Relaxed structures from a DFT study of one Na atom on free-standing monolayer h-BN with a single B vacancy

They can include metastable forms and reference structures, such as a clean host or a free molecule. Learned potentials proposed many of the starting structures, and made any amorphous part.

A slab (B35N36Na), relaxed in r2SCAN+rVV10:
72
Lattice="14.9964 0 0 -7.4982 12.9873 0 0 0 14" pbc="T T F"
B 5 0.001 5.949
B 7.496 0 5.898
N 4.998 1.444 5.941
N 7.496 1.444 5.898
B 6.246 2.165 5.904
B 8.746 2.165 5.912
N 3.749 3.608 5.942
N 6.247 3.608 5.895
N 8.745 3.608 5.901
B 4.997 4.329 5.906
B 7.496 4.329 5.893
B 9.995 4.329 5.914
N -2.502 5.774 5.909
N -0.002 5.774 5.918
N 2.498 5.774 5.906
N 4.997 5.772 5.9
N 7.496 5.772 5.902
N 9.995 5.772 5.904
B -1.252 6.494 5.899
B 1.248 6.494 5.899
B 3.747 6.494 5.901
B 6.247 6.494 5.914
B 8.746 6.494 5.914
B 11.245 6.494 5.902
N -3.75 7.935 5.909
N -1.251 7.937 5.881
N 1.247 7.937 5.884
N 3.746 7.935 5.915
B -2.501 8.658 5.898
B -0.002 8.658 5.88
B 2.497 8.658 5.906
N -2.499 10.1 5.916
N -0.002 10.101 5.882
N 2.496 10.1 5.929
B -1.251 10.822 5.896
B 1.248 10.822 5.904
N -1.25 12.265 5.903
N 1.246 12.265 5.912
B 9.993 0.001 5.966
N 9.994 1.444 5.957
B 3.747 2.164 5.982
B 11.245 2.165 5.998
N -1.256 3.618 6.032
N 1.252 3.618 6.025
N 11.243 3.609 5.955
B -0.002 4.332 5.993
B 2.5 4.331 5.952
B 12.493 4.332 5.96
N 6.247 7.935 5.959
N 8.746 7.935 5.956
B 4.996 8.655 5.968
B 7.496 8.659 6
B 9.997 8.655 5.96
N -4.993 10.093 6.031
N 4.99 10.092 6.044
B -3.748 10.821 5.991
B 3.745 10.821 6.008
N -3.74 12.264 6.023
N 3.736 12.264 6.043
N 2.503 1.446 6.094
N 12.489 1.447 6.111
N 7.496 10.095 6.112
B 2.5 0.001 6.154
B 12.492 0.002 6.171
B 1.251 2.166 6.154
B 13.742 2.166 6.163
B 6.247 10.82 6.173
B 8.747 10.82 6.164
N -0.001 1.556 6.406
N -6.152 12.21 6.409
N 6.148 12.209 6.423
Na 0.005 0.006 8.12
